Relaxed point defects in Bi2Ti5O13 (P-1)

Each is one defect in a periodic cell, named by the atoms that it adds and removes. Nearby atoms may have rearranged, and its site needn't be the most stable one. Unless it was free, the lattice is the bulk crystal's, which may come from another functional.

One interstitial Bi atom (Bi13O78Ti30, charge +3), loosely relaxed in r2SCAN+rVV10:
121
Lattice="-8.499 3.6607 -0.035 5.6368 7.3425 0.0325 1.1205 4.2121 -17.3605" pbc="T T T"
O -2.466 13.056 -17.364
O -1.504 9.398 -17.347
O -2.857 7.097 -16.733
O -3.842 10.748 -16.707
O 3.668 10.748 -16.704
Ti -3.206 8.961 -16.431
Ti 4.318 8.966 -16.412
Ti 3.412 12.618 -16.449
Ti 0.676 6.009 -15.922
Ti -0.251 9.749 -15.902
Ti -1.272 13.402 -15.918
O -7.094 7.938 -15.675
O -0.597 11.618 -15.58
O 0.165 7.877 -15.429
O 3.037 8.591 -15.141
O 2.13 12.408 -15.105
O -0.95 5.418 -14.934
O -4.352 8.635 -14.948
O -1.93 9.411 -14.901
O -2.962 13.047 -14.903
O 1.757 6.325 -14.249
O 0.889 10.038 -14.235
O -0.198 13.673 -14.166
Ti -5.903 8.249 -14.093
Ti 1.632 8.202 -14.073
Ti 0.698 11.995 -14.137
Bi -1.792 7.313 -13.718
Bi -2.99 10.891 -13.576
Bi 4.488 10.891 -13.457
O 0.756 4.118 -12.809
O 0.009 7.881 -12.681
O -1.046 11.413 -12.736
O 2.652 8.596 -12.479
O 1.674 12.165 -12.461
O -5.397 8.528 -12.315
O -2.805 8.981 -12.254
O -1.477 5.61 -12.01
O 5.152 9.112 -11.957
Bi 1.286 10.151 -11.573
Bi -1.333 13.219 -11.421
Bi 0.593 5.887 -11.335
Ti -3.013 5.294 -10.843
Ti 3.634 8.593 -10.771
Ti -4.401 8.655 -10.822
Bi -1.323 9.362 -10.796
O 3.262 10.65 -10.715
O -4.25 10.561 -10.593
O -3.418 7.026 -10.537
O 0.268 4.057 -9.895
O 1.896 8.391 -9.911
O -1.663 11.504 -9.882
O 0.97 11.909 -9.921
O -0.634 7.452 -9.839
O -5.692 8.338 -9.655
O -2.062 5.351 -9.154
O -2.791 9.058 -9.215
O 4.573 9.021 -9.139
Ti -1.41 3.559 -8.855
Ti -2.329 7.185 -8.681
Ti -3.27 10.94 -8.714
Ti 0.695 7.976 -8.487
Ti -0.241 11.687 -8.507
Ti 1.471 4.28 -8.371
O 0.174 9.82 -8.271
O -6.33 6.175 -8.206
O 1.2 6.177 -8.148
O 2.882 10.532 -7.663
O 3.921 6.778 -7.555
O -3.686 6.993 -7.531
O -0.211 3.803 -7.38
O -2.012 11.196 -7.36
O -1.069 7.52 -7.33
O -4.952 4.575 -6.813
O 1.64 8.253 -6.771
O 2.463 4.555 -6.613
Ti -5.163 6.494 -6.516
Ti 2.416 6.494 -6.508
Ti 1.492 10.174 -6.529
Bi -2.231 9.333 -5.921
Bi -0.386 1.978 -5.837
Bi -1.332 5.665 -5.827
O -6.829 6.029 -5.32
O 0.71 6.118 -5.269
O -0.193 9.742 -5.306
O -3.166 3.044 -5.034
O -4.195 6.631 -4.959
O 3.365 6.74 -4.955
O -0.599 3.786 -4.532
O -1.598 7.46 -4.513
O -2.529 11.086 -4.518
Bi -6.204 4.383 -3.877
Bi 1.358 4.422 -3.889
Bi 0.377 8.071 -3.847
Ti -2.437 3.289 -3.312
Ti -3.378 6.952 -3.311
Ti 4.177 6.967 -3.289
O -1.549 1.561 -3.202
O -2.493 5.217 -3.194
O -3.513 8.869 -3.148
O 1.182 2.235 -2.47
O 0.213 5.883 -2.478
O -0.753 9.588 -2.472
O -3.94 2.916 -2.393
O 2.67 6.592 -2.357
O -4.835 6.498 -2.34
O -1.187 3.601 -1.773
O -2.103 7.272 -1.766
O -3.071 10.949 -1.768
Ti -0.487 1.835 -1.515
Ti -1.462 5.485 -1.494
Ti -2.411 9.157 -1.502
Ti -5.146 2.586 -0.963
Ti -6.079 6.261 -0.976
Ti 1.461 6.257 -0.977
O 2.15 4.474 -0.72
O 1.158 8.138 -0.7
O -5.467 4.451 -0.648
O -1.674 1.517 -0.026
O 0.709 2.23 -0.001
O -0.205 5.779 0.001
O -1.172 9.467 -0.007

One interstitial Bi atom (Bi13O78Ti30, charge +4, atomic moments summing to 0.9 μB), loosely relaxed in r2SCAN+rVV10:
121
Lattice="-8.499 3.6607 -0.035 5.6368 7.3425 0.0325 1.1205 4.2121 -17.3605" pbc="T T T"
O 1.888 6.373 -17.337
O -1.553 9.341 -17.327
O 0.91 9.816 -17.27
O -2.525 13.08 -17.326
O -0.148 13.882 -17.267
Bi 0.686 11.927 -16.999
O -2.921 7.006 -16.802
O 3.637 10.798 -16.773
O -3.908 10.729 -16.658
Ti -2.05 5.336 -16.375
Ti -3.34 8.905 -16.372
Ti 4.196 8.939 -16.337
Ti 0.749 6.067 -15.898
Ti -0.52 9.477 -15.718
Ti -1.572 13.474 -15.713
O 1.154 4.271 -15.489
O 0.217 7.833 -15.484
O -0.842 11.531 -15.505
O -4.605 8.487 -15.159
O 1.913 12.245 -15.227
O 2.879 8.682 -15.138
O -1.098 5.595 -14.84
O -2.117 9.164 -14.806
O -3.126 12.995 -14.807
O 1.756 6.329 -14.189
O 0.656 9.968 -14.162
O -0.301 13.618 -14.157
Ti -5.965 8.217 -13.971
Ti 1.575 8.248 -13.934
Ti 0.56 11.889 -13.866
Bi -2.135 7.215 -13.255
Bi -3.103 10.888 -13.198
Bi 4.431 10.907 -13.191
O 0.833 4.148 -12.699
O -0.099 7.779 -12.7
O -1.06 11.457 -12.702
O -4.965 8.492 -12.46
O 1.659 12.196 -12.471
O 2.59 8.537 -12.439
O -2.381 9.142 -11.956
O -1.436 5.497 -11.934
O 5.17 9.165 -11.925
Bi 0.565 5.951 -11.263
Bi -0.383 9.585 -11.237
Bi -1.346 13.326 -11.249
Ti -3.236 5.019 -10.753
Ti -4.211 8.679 -10.762
Ti 3.339 8.689 -10.731
O -4.255 10.63 -10.708
O -3.347 6.952 -10.633
O 3.277 10.633 -10.648
O 0.334 3.986 -9.924
O -0.644 7.679 -9.915
O -1.578 11.35 -9.928
O -5.688 8.33 -9.818
O 1.854 8.303 -9.808
O 0.918 11.956 -9.813
O -1.966 5.357 -9.192
O -2.917 9.023 -9.191
O 4.619 9.026 -9.167
Ti -1.36 3.549 -8.952
Ti -3.259 10.891 -8.963
Ti -2.318 7.225 -8.945
Ti 1.57 4.312 -8.389
Ti 0.622 7.979 -8.397
Ti -0.337 11.652 -8.412
O -6.303 6.18 -8.221
O 1.18 6.168 -8.168
O 0.228 9.843 -8.177
O -2.66 3.222 -7.669
O -3.556 6.899 -7.559
O 3.934 6.883 -7.645
O -0.117 3.84 -7.424
O -1.059 7.538 -7.411
O -2.035 11.227 -7.428
O -4.961 4.577 -6.754
O 1.663 8.259 -6.756
O 2.582 4.581 -6.709
Ti -5.029 6.514 -6.609
Ti 2.52 6.528 -6.599
Ti 1.56 10.19 -6.597
Bi -0.289 1.921 -6.074
Bi -1.23 5.619 -6.052
Bi -2.172 9.245 -6.058
O -6.812 6.053 -5.395
O 0.758 6.097 -5.319
O -0.181 9.713 -5.324
O -3.152 3.102 -5.052
O 3.461 6.722 -5.022
O -4.217 6.71 -4.932
O -0.584 3.775 -4.606
O -1.588 7.415 -4.588
O -2.482 11.075 -4.606
Bi -6.132 4.306 -4.039
Bi 1.41 4.322 -4.011
Bi 0.363 7.962 -3.868
Ti -2.233 3.315 -3.492
Ti 4.351 7.011 -3.457
Ti -3.289 6.97 -3.392
O -1.5 1.558 -3.221
O -2.419 5.255 -3.163
O -3.37 8.885 -3.157
O 1.243 2.259 -2.485
O -3.807 3.028 -2.514
O 2.834 6.497 -2.486
O 0.257 5.86 -2.442
O -0.728 9.649 -2.439
O -4.699 6.598 -2.292
O -1.117 3.579 -1.773
O -3.047 10.981 -1.772
O -1.921 7.321 -1.593
Ti -0.399 1.844 -1.51
Ti -1.487 5.38 -1.469
Ti -2.488 9.232 -1.466
Ti -4.956 2.748 -1.214
Ti 1.696 6.188 -1.183
Ti -5.99 6.27 -1.051
O 1.246 8.153 -0.985
O -5.402 4.487 -0.745
O 2.158 4.451 -0.717
O -1.622 1.524 -0.006

O in place of one Ti atom (Bi12O79Ti29, charge -2), loosely relaxed in r2SCAN+rVV10:
120
Lattice="-8.499 3.6607 -0.035 5.6368 7.3425 0.0325 1.1205 4.2121 -17.3605" pbc="T T T"
O -2.909 7.035 -16.784
O 3.691 10.724 -16.659
O -3.969 10.566 -16.634
Ti 4.3 8.997 -16.362
Ti 3.357 12.681 -16.417
O -4.149 9.178 -16.119
Ti 0.651 6.096 -15.899
Ti -0.451 9.695 -15.934
Ti -1.231 13.404 -15.9
O 1.385 4.315 -15.621
O 0.371 7.963 -15.603
O -0.654 11.599 -15.53
O 2.135 12.316 -15.069
O 3.136 8.59 -14.992
O -1.021 5.685 -14.915
O -2.911 13.096 -14.909
O -4.405 9.107 -14.738
O -1.734 9.286 -14.606
O -5.724 6.392 -14.312
O 1.639 6.348 -14.178
O 0.896 10.039 -14.161
Ti -6.087 8.244 -13.972
Ti 1.605 8.296 -14.031
Ti 0.694 11.907 -14.045
Bi -2.086 7.283 -13.577
Bi -2.943 10.773 -13.548
Bi 4.482 10.843 -13.379
O 0.835 4.133 -12.812
O -0.136 7.81 -12.758
O -1.009 11.5 -12.74
O -5.064 8.5 -12.439
O 2.476 8.495 -12.381
O 1.564 12.244 -12.419
O -1.477 5.473 -12.031
O -2.465 9.177 -12.005
O 5.097 9.209 -11.964
Bi 0.458 5.991 -11.302
Bi -0.445 9.587 -11.328
Bi -1.395 13.196 -11.285
Ti -3.246 5.044 -10.83
Ti -4.212 8.696 -10.798
Ti 3.337 8.697 -10.778
O -3.356 6.972 -10.621
O -4.324 10.63 -10.61
O 3.22 10.641 -10.601
O -0.636 7.659 -9.963
O -1.61 11.359 -9.953
O 0.304 4.043 -9.936
O -5.659 8.313 -9.787
O 1.874 8.336 -9.752
O 0.907 11.995 -9.793
O -1.961 5.376 -9.201
O -2.895 9.045 -9.205
O 4.642 9.05 -9.165
Ti -1.386 3.564 -8.935
Ti -2.358 7.223 -8.904
Ti -3.308 10.895 -8.909
Ti 1.546 4.311 -8.434
Ti 0.609 7.982 -8.419
Ti -0.334 11.652 -8.432
O -6.391 6.163 -8.215
O 1.171 6.176 -8.178
O 0.202 9.839 -8.18
O -3.655 6.892 -7.643
O 3.913 6.893 -7.588
O 2.943 10.564 -7.63
O -0.149 3.863 -7.409
O -1.096 7.538 -7.419
O -2.039 11.194 -7.413
O -4.959 4.578 -6.793
O 2.579 4.585 -6.747
O 1.632 8.254 -6.748
Ti -5.087 6.505 -6.566
Ti 1.534 10.189 -6.552
Ti 2.468 6.51 -6.539
Bi -0.262 1.912 -5.965
Bi -1.242 5.559 -5.982
Bi -2.178 9.257 -5.99
O -6.788 6.075 -5.363
O 0.741 6.056 -5.349
O -0.183 9.717 -5.303
O -3.183 3.067 -5.028
O -4.166 6.738 -5.006
O 3.36 6.713 -4.955
O -0.605 3.759 -4.571
O -1.567 7.401 -4.581
O -2.522 11.066 -4.567
Bi 1.383 4.279 -3.881
Bi 0.383 7.968 -3.821
Bi -6.207 4.183 -3.725
Ti -2.414 3.27 -3.327
Ti -3.34 6.935 -3.337
Ti 4.195 6.941 -3.292
O -1.542 1.532 -3.193
O -2.533 5.193 -3.178
O -3.457 8.869 -3.177
O -0.757 9.489 -2.565
O 1.127 2.359 -2.531
O 0.266 5.861 -2.493
O -3.896 2.816 -2.425
O -4.83 6.626 -2.365
O 2.751 6.554 -2.303
O -1.191 3.585 -1.769
O -2.053 7.268 -1.821
O -2.986 10.946 -1.811
Ti -0.499 1.824 -1.495
Ti -2.392 9.124 -1.495
Ti -1.442 5.472 -1.447
O -5.701 4.371 -1.261
Ti -6.072 6.155 -1.03
Ti -5.068 2.641 -0.907
Ti 1.459 6.223 -0.937
O 1.149 8.09 -0.73
O 2.185 4.437 -0.649
O -1.668 1.464 -0.025
O 0.715 2.181 -0.032
O -2.601 5.232 -0.034
O -0.191 5.808 -0.001
O -3.573 8.755 -0.014
O -1.165 9.479 -0.026

O in place of one Ti atom (Bi12O79Ti29, charge -4), loosely relaxed in r2SCAN+rVV10:
120
Lattice="-8.499 3.6607 -0.035 5.6368 7.3425 0.0325 1.1205 4.2121 -17.3605" pbc="T T T"
O -2.852 7.076 -16.791
O -3.824 10.787 -16.742
O 3.67 10.762 -16.684
Ti 4.347 8.938 -16.434
Ti 3.364 12.685 -16.443
Ti -0.408 9.674 -15.972
Ti 0.661 6.045 -15.906
Ti -1.248 13.404 -15.901
O 1.196 4.241 -15.6
O 0.371 7.929 -15.619
O -0.675 11.575 -15.57
O -4.877 8.498 -15.547
O 2.091 12.396 -15.083
O 3.117 8.587 -15.046
O -1.025 5.649 -14.944
O -2.937 13.001 -14.931
O -1.708 9.257 -14.664
O -4.166 8.643 -14.299
O 1.689 6.328 -14.182
O 0.913 10.035 -14.237
O -0.252 13.636 -14.166
Ti -6.015 8.226 -14.053
Ti 1.624 8.282 -14.068
Ti 0.673 11.89 -14.069
Bi -2.966 10.735 -13.719
Bi -2.112 7.248 -13.637
Bi 4.44 10.807 -13.464
O 0.735 4.104 -12.865
O -0.147 7.815 -12.792
O -1.072 11.401 -12.793
O 2.469 8.512 -12.404
O 1.509 12.196 -12.413
O -5.41 8.465 -12.179
O -2.57 9.135 -12.076
O -1.501 5.411 -12.048
O 5.062 9.167 -12.032
Bi 0.503 5.849 -11.422
Bi -0.538 9.494 -11.362
Bi -1.411 13.165 -11.442
Ti -3.229 5.044 -10.855
Ti -4.256 8.691 -10.822
Ti 3.346 8.699 -10.803
O -3.361 6.969 -10.637
O -4.329 10.628 -10.608
O 3.224 10.635 -10.604
O -0.635 7.648 -9.955
O -1.608 11.422 -9.955
O 0.361 4.041 -9.95
O -4.704 4.674 -9.806
O 1.881 8.336 -9.768
O -5.536 8.332 -9.563
O -1.953 5.376 -9.219
O -2.821 9.07 -9.223
O 4.634 9.054 -9.178
Ti -1.385 3.569 -8.93
Ti -2.352 7.239 -8.926
Ti -3.294 10.899 -8.929
Ti 0.616 7.978 -8.454
Ti -0.321 11.663 -8.462
Ti 1.569 4.312 -8.424
O 0.202 9.844 -8.177
O -6.393 6.162 -8.148
O 1.174 6.181 -8.145
O 2.941 10.566 -7.651
O -3.645 6.916 -7.649
O 3.934 6.879 -7.597
O -0.158 3.859 -7.407
O -1.087 7.521 -7.42
O -2.03 11.2 -7.413
O -4.933 4.59 -6.8
O 1.656 8.269 -6.773
O 2.577 4.594 -6.685
Ti -5.071 6.516 -6.567
Ti 1.528 10.198 -6.55
Ti 2.478 6.523 -6.548
Bi -0.242 2 -5.964
Bi -1.235 5.674 -5.958
Bi -2.155 9.364 -5.984
O -6.758 6.084 -5.327
O 0.757 6.11 -5.333
O -0.149 9.735 -5.324
O -3.149 3.051 -5.034
O -4.125 6.725 -5.008
O 3.388 6.76 -4.964
O -0.576 3.78 -4.563
O -1.542 7.448 -4.557
O -2.493 11.101 -4.552
Bi 1.389 4.327 -3.845
Bi 0.412 8.047 -3.838
Bi -6.219 4.346 -3.645
Ti -2.394 3.305 -3.332
Ti -3.349 6.967 -3.322
Ti 4.216 6.984 -3.306
O -1.532 1.563 -3.182
O -2.495 5.227 -3.193
O -3.456 8.896 -3.17
O 1.146 2.367 -2.548
O 0.276 5.923 -2.512
O -0.728 9.52 -2.549
O -3.864 2.885 -2.403
O -4.818 6.6 -2.369
O 2.775 6.601 -2.308
O -1.129 3.623 -1.793
O -2.064 7.298 -1.799
O -2.938 10.988 -1.838
Ti -0.448 1.862 -1.505
Ti -1.414 5.509 -1.474
Ti -2.35 9.169 -1.506
O -5.703 4.4 -1.219
Ti -5.052 2.697 -0.878
Ti -5.955 6.204 -0.85
Ti 1.488 6.274 -0.934
O 2.119 4.469 -0.721
O 1.153 8.144 -0.745
O -1.649 1.495 -0.051
O -2.566 5.207 -0.072
O 0.758 2.162 -0.015
O -0.176 5.845 -0.019
O -3.572 8.882 -0.041
O -1.15 9.482 -0.008

O in place of one Ti atom (Bi12O79Ti29, charge -6), loosely relaxed in r2SCAN+rVV10:
120
Lattice="-8.499 3.6607 -0.035 5.6368 7.3425 0.0325 1.1205 4.2121 -17.3605" pbc="T T T"
O -1.551 9.353 -17.356
O 0.871 9.984 -17.353
O -0.158 13.817 -17.342
O -3.948 10.705 -16.759
O -2.959 7.056 -16.716
O 3.672 10.744 -16.657
Ti -2.095 5.368 -16.428
Ti -3.32 8.925 -16.356
Ti 4.22 8.893 -16.344
Ti -0.35 9.668 -15.803
Ti -1.302 13.368 -15.813
O -0.523 11.626 -15.636
O 0.232 8.037 -15.454
O 0.855 3.984 -15.196
O 1.932 6.254 -15.079
O -4.503 8.533 -15.087
O 3.006 8.658 -15.025
O 2.144 12.217 -15.007
O -1.136 5.748 -14.891
O -2.1 9.423 -14.9
O -2.939 12.611 -14.942
O -0.185 13.689 -14.227
Ti 1.584 7.762 -14.132
Ti -6.147 8.482 -14.053
Ti 0.658 11.979 -14.105
O 0.538 10.018 -13.964
Bi 4.712 11.054 -13.778
Bi -2.226 7.13 -13.45
Bi -3.17 10.869 -13.402
O 2.107 6.362 -12.778
O -0.161 7.636 -12.822
O -1.214 11.522 -12.804
O 0.856 4.165 -12.651
O -4.785 8.142 -12.511
O 2.378 8.814 -12.431
O 1.399 12.183 -12.315
O -1.567 5.418 -12.136
O -2.327 9.135 -12.09
O 5.077 9.209 -12.002
Bi -0.199 9.665 -11.845
Bi -1.397 13.285 -11.379
Bi 0.509 5.973 -11.305
Ti 3.348 8.764 -10.969
Ti -3.228 5.022 -10.854
Ti -4.164 8.658 -10.937
O -4.243 10.631 -10.758
O -3.265 6.953 -10.631
O 3.21 10.641 -10.52
O 0.353 3.829 -9.89
O -0.623 7.794 -9.917
O -5.683 8.346 -9.906
O -1.599 11.457 -9.924
O 1.956 8.221 -9.811
O -4.632 4.696 -9.718
O -1.819 5.39 -9.23
O -2.929 9.035 -9.182
O 4.591 9.026 -9.099
Ti -2.248 7.294 -8.986
Ti -3.299 10.925 -9.02
Ti -1.36 3.566 -8.935
Ti 1.607 4.315 -8.486
Ti 0.673 8.02 -8.538
Ti -0.335 11.644 -8.487
O -6.304 6.179 -8.209
O 1.186 6.163 -8.179
O 0.313 9.866 -8.187
O -3.538 6.83 -7.639
O 3.956 6.878 -7.601
O -2.611 3.289 -7.544
O -0.083 3.864 -7.393
O -1.039 7.56 -7.413
O -2.024 11.15 -7.445
O 2.647 4.585 -6.795
O 1.698 8.27 -6.777
O -4.989 4.569 -6.746
Ti -5.007 6.514 -6.65
Ti 2.499 6.526 -6.593
Ti 1.533 10.197 -6.566
Bi -1.291 5.77 -6.075
Bi -2.279 9.423 -6.059
Bi -0.386 2.11 -6.01
O -6.837 6.108 -5.413
O 0.731 6.089 -5.364
O -0.243 9.699 -5.374
O -3.284 3.03 -4.962
O 3.368 6.632 -4.971
O -4.156 6.659 -5.022
O -0.668 3.802 -4.585
O -1.6 7.402 -4.555
O -2.54 11.104 -4.615
Bi -6.264 4.526 -3.967
Bi 0.319 8.124 -3.875
Bi 1.266 4.459 -3.842
Ti -2.439 3.265 -3.307
Ti -3.391 6.942 -3.328
Ti 4.143 6.976 -3.293
O 4.049 8.879 -3.256
O -3.525 8.863 -3.156
O -2.59 5.183 -3.12
O 1.137 2.269 -2.639
O 0.189 5.905 -2.478
O -4.905 6.545 -2.456
O -0.759 9.508 -2.471
O -3.898 2.807 -2.337
O 2.661 6.609 -2.319
O -3.05 10.936 -1.855
O -1.149 3.609 -1.821
O -2.143 7.259 -1.766
Ti -0.538 1.805 -1.407
Ti -1.507 5.462 -1.416
Ti -2.489 9.147 -1.43
Ti -5.188 2.564 -0.972
Ti -6.163 6.23 -1
Ti 1.416 6.293 -0.891
O -5.433 4.441 -0.779
O 2.082 4.464 -0.712
O 1.01 8.099 -0.646
O -1.921 1.429 -0.311
O 0.742 2.119 -0.198
O -3.661 8.839 -0.029

O in place of one Ti atom (Bi12O79Ti29, charge -1, atomic moments summing to 0.9 μB), loosely relaxed in r2SCAN+rVV10:
120
Lattice="-8.499 3.6607 -0.035 5.6368 7.3425 0.0325 1.1205 4.2121 -17.3605" pbc="T T T"
O 0.939 9.994 -17.354
O -2.448 12.938 -17.364
O -2.947 7.077 -16.766
O -3.902 10.378 -16.619
O 3.697 10.752 -16.618
Ti 4.319 9.082 -16.36
Ti 3.336 12.727 -16.408
O -4.497 9.234 -16.149
Ti 0.648 6.068 -15.894
Ti -0.442 9.679 -15.912
Ti -1.223 13.377 -15.888
O 1.369 4.288 -15.6
O 0.355 7.937 -15.576
O -0.622 11.592 -15.535
O 2.141 12.334 -15.053
O 3.16 8.498 -15.038
O -1.012 5.657 -14.898
O -2.891 13.045 -14.88
O -4.396 9.06 -14.827
O -1.766 9.32 -14.607
O -5.72 6.377 -14.296
O 1.686 6.321 -14.181
O 0.92 10.024 -14.187
Ti 1.639 8.28 -14.049
Ti 0.706 11.897 -14.041
Ti -6.161 8.192 -13.903
Bi -2.065 7.35 -13.553
Bi -2.944 10.88 -13.507
Bi 4.446 10.913 -13.337
O 0.831 4.115 -12.783
O -0.105 7.813 -12.747
O -1.007 11.512 -12.734
O -5.013 8.481 -12.477
O 2.513 8.51 -12.405
O 1.586 12.183 -12.413
O -1.459 5.468 -12.022
O -2.439 9.184 -11.995
O 5.111 9.206 -11.96
Bi 0.448 6.062 -11.25
Bi -0.432 9.629 -11.319
Bi -1.402 13.225 -11.233
Ti -3.254 5.041 -10.814
Ti -4.199 8.697 -10.811
Ti 3.337 8.698 -10.78
O -3.349 6.968 -10.632
O -4.318 10.63 -10.62
O 3.23 10.64 -10.598
O -0.636 7.662 -9.967
O -1.607 11.352 -9.95
O 0.313 4.024 -9.937
O -5.661 8.316 -9.817
O 1.863 8.33 -9.775
O 0.903 12.004 -9.785
O -1.951 5.378 -9.199
O -2.903 9.042 -9.208
O 4.642 9.046 -9.16
Ti -1.372 3.56 -8.942
Ti -2.357 7.22 -8.911
Ti -3.305 10.89 -8.915
Ti 1.555 4.323 -8.438
Ti 0.611 7.995 -8.411
Ti -0.34 11.656 -8.415
O -6.39 6.171 -8.225
O 1.175 6.188 -8.193
O 0.221 9.852 -8.19
O -2.676 3.237 -7.645
O -3.652 6.894 -7.647
O 3.922 6.9 -7.577
O -0.142 3.892 -7.413
O -1.1 7.573 -7.43
O -2.039 11.198 -7.414
O -4.966 4.584 -6.783
O 2.581 4.593 -6.751
O 1.635 8.262 -6.75
Ti -5.084 6.512 -6.571
Ti 1.545 10.197 -6.559
Ti 2.474 6.519 -6.54
Bi -0.254 1.852 -5.97
Bi -1.241 5.482 -6.014
Bi -2.186 9.187 -6.002
O -6.792 6.077 -5.378
O 0.727 6.054 -5.366
O -0.198 9.707 -5.312
O -3.215 3.094 -5.014
O -4.168 6.76 -5.011
O 3.334 6.717 -4.94
O -0.617 3.763 -4.583
O -1.572 7.394 -4.589
O -2.527 11.066 -4.579
Bi 1.388 4.285 -3.943
Bi -6.181 4.114 -3.797
Bi 0.384 7.934 -3.831
Ti -3.302 6.948 -3.361
Ti -2.416 3.27 -3.322
Ti 4.193 6.941 -3.283
O -1.547 1.532 -3.194
O -2.54 5.198 -3.167
O -3.433 8.881 -3.192
O -0.749 9.488 -2.567
O 1.109 2.389 -2.55
O 0.274 5.879 -2.485
O -3.891 2.812 -2.408
O -4.818 6.673 -2.382
O 2.767 6.53 -2.272
O -1.194 3.59 -1.768
O -2.044 7.274 -1.821
O -2.997 10.948 -1.799
Ti -0.517 1.822 -1.479
Ti -2.384 9.129 -1.498
Ti -1.447 5.47 -1.437
O -5.703 4.392 -1.281
Ti -6.113 6.184 -1.168
Ti -5.084 2.674 -0.914
Ti 1.443 6.232 -0.935
O 1.158 8.092 -0.7
O 2.207 4.417 -0.582
O -1.688 1.482 -0.018
O 0.706 2.174 -0.039
O -2.598 5.24 -0.024
O -1.172 9.491 -0.027

O in place of one Ti atom (Bi12O79Ti29, charge -3, atomic moments summing to 0.9 μB), loosely relaxed in r2SCAN+rVV10:
120
Lattice="-8.499 3.6607 -0.035 5.6368 7.3425 0.0325 1.1205 4.2121 -17.3605" pbc="T T T"
O -2.886 7.076 -16.773
O -3.856 10.776 -16.732
O 3.697 10.771 -16.698
Ti 4.338 8.932 -16.444
Ti 3.361 12.688 -16.446
Ti -0.437 9.67 -15.954
Ti 0.652 6.057 -15.928
Ti -1.254 13.391 -15.925
O -4.836 8.518 -15.658
O 1.114 4.22 -15.557
O 0.379 7.939 -15.611
O -0.658 11.581 -15.563
O 2.126 12.351 -15.072
O 3.118 8.661 -15.042
O -1.029 5.708 -14.928
O -2.913 12.941 -14.902
O -1.714 9.267 -14.632
O -4.231 8.631 -14.491
O 1.791 6.332 -14.274
O -0.161 13.689 -14.256
O 0.897 10.032 -14.172
Ti 1.64 8.293 -14.074
Ti 0.69 11.893 -14.072
Ti -6.116 8.201 -14.015
Bi -2.07 7.224 -13.594
Bi -2.93 10.795 -13.643
Bi 4.482 10.797 -13.471
O 0.781 4.122 -12.845
O -0.118 7.774 -12.786
O -1.063 11.473 -12.789
O 2.49 8.487 -12.409
O 1.504 12.232 -12.412
O -5.325 8.472 -12.259
O -1.499 5.437 -12.055
O -2.522 9.149 -12.035
O 5.082 9.173 -12.026
Bi 0.46 5.897 -11.325
Bi -0.504 9.496 -11.34
Bi -1.412 13.165 -11.33
Ti -3.245 5.038 -10.848
Ti -4.241 8.692 -10.827
Ti 3.333 8.694 -10.795
O -3.367 6.966 -10.632
O -4.334 10.623 -10.605
O 3.218 10.632 -10.614
O -0.639 7.649 -9.971
O -1.607 11.386 -9.958
O 0.341 4.02 -9.944
O 1.864 8.334 -9.775
O 0.919 12.007 -9.776
O -5.571 8.316 -9.623
O -1.948 5.374 -9.227
O 4.635 9.048 -9.18
O -2.846 9.057 -9.21
Ti -1.395 3.565 -8.929
Ti -2.369 7.234 -8.919
Ti -3.307 10.892 -8.922
Ti 1.57 4.307 -8.422
Ti 0.615 7.976 -8.429
Ti -0.326 11.65 -8.441
O -6.4 6.153 -8.168
O 1.167 6.175 -8.164
O 0.196 9.836 -8.178
O -3.652 6.892 -7.651
O 2.931 10.564 -7.651
O 3.922 6.877 -7.599
O -0.161 3.856 -7.408
O -1.088 7.515 -7.431
O -2.036 11.196 -7.416
O -4.945 4.582 -6.794
O 1.653 8.262 -6.772
O 2.576 4.588 -6.704
Ti -5.077 6.51 -6.559
Ti 2.476 6.514 -6.538
Ti 1.529 10.193 -6.539
Bi -0.255 2.002 -5.959
Bi -1.237 5.665 -5.961
Bi -2.163 9.361 -5.972
O -6.763 6.085 -5.332
O 0.755 6.106 -5.339
O -0.152 9.73 -5.322
O -3.148 3.05 -5.033
O -4.128 6.722 -5.011
O 3.389 6.748 -4.967
O -0.579 3.785 -4.561
O -1.545 7.443 -4.56
O -2.493 11.099 -4.553
Bi 1.388 4.334 -3.833
Bi 0.409 8.037 -3.835
Bi -6.213 4.346 -3.67
Ti -2.388 3.311 -3.331
Ti -3.342 6.967 -3.326
Ti 4.206 6.982 -3.299
O -1.527 1.564 -3.187
O -2.502 5.227 -3.185
O -3.449 8.899 -3.175
O 1.144 2.365 -2.551
O 0.271 5.924 -2.505
O -0.729 9.525 -2.547
O -3.857 2.873 -2.405
O -4.818 6.614 -2.373
O 2.766 6.602 -2.308
O -1.124 3.626 -1.792
O -2.06 7.302 -1.798
O -2.955 10.986 -1.831
Ti -0.45 1.862 -1.518
Ti -1.417 5.511 -1.46
Ti -2.348 9.174 -1.519
O -5.69 4.404 -1.233
Ti -5.048 2.7 -0.894
Ti -5.954 6.206 -0.872
Ti 1.481 6.275 -0.921
O 2.113 4.467 -0.715
O 1.148 8.147 -0.736
O -1.66 1.517 -0.054
O -2.578 5.204 -0.061
O 0.764 2.133 -0.014
O -0.184 5.846 -0.009
O -3.575 8.865 -0.041
O -1.159 9.517 -0.004
